Relaxed surfaces of LaOSe (P21/c)

Miller indices refer to the conventional cell with roughly a = 7.4 Å, b = 4.2 Å, c = 8.4 Å, beta = 90.3°. A slab's termination, or an adsorbate's site, needn't be the most stable one. Unless it was free, the lattice is the bulk crystal's, which may come from another functional.

A (100) slab (8 La, 8 O and 8 Se atoms), relaxed in r2SCAN:
24
Lattice="4.2753 0 0 0 8.5899 0 0 0 29.9968" pbc="T T F"
Se 1.24 1.051 7.97
Se 1.237 7.443 8.854
La 3.382 0.886 10.255
La 3.387 5.499 10.326
O 3.411 3.211 11.193
O 1.253 5.334 11.323
O 1.235 1.024 11.536
O 3.349 7.409 11.631
La 1.313 3.17 12.44
La 1.193 7.509 12.679
Se 3.711 3.223 14.903
Se 0.907 5.215 14.882
Se 1.573 1.072 15.093
Se 3.045 7.67 15.115
La 3.33 5.376 17.317
La 3.451 1.125 17.557
O 1.212 5.476 18.366
O 3.373 3.27 18.461
O 3.39 7.551 18.673
O 1.274 1.084 18.804
La 1.245 3.409 19.742
La 1.249 7.386 19.671
Se 3.375 5.442 21.143
Se 3.377 3.244 22.027

A (100) slab (8 La, 8 O and 8 Se atoms), relaxed in r2SCAN with the first 10 atoms held:
24
Lattice="4.2753 0 0 0 8.5899 0 0 0 27.5572" pbc="T T F"
Se 1.392 0.994 12.555
Se 3.53 3.301 12.562
Se 0.746 5.289 12.555
Se 2.883 7.596 12.562
La 3.262 1.141 14.995
La 3.151 5.436 14.995
O 1.094 1.146 16.145
O 3.231 3.285 16.147
O 1.044 5.44 16.145
O 3.182 7.58 16.147
La 3.207 1.015 7.957
La 3.206 5.31 7.957
O 1.054 1.015 8.978
O 3.245 3.16 8.972
O 1.083 5.31 8.978
O 3.168 7.455 8.972
La 1.147 3.164 10.223
La 0.991 7.459 10.223
La 1.075 3.325 17.346
La 1.063 7.62 17.346
Se 1.063 1.049 19.711
Se 1.074 5.344 19.711
Se 3.215 4.142 19.78
Se 3.198 8.436 19.78
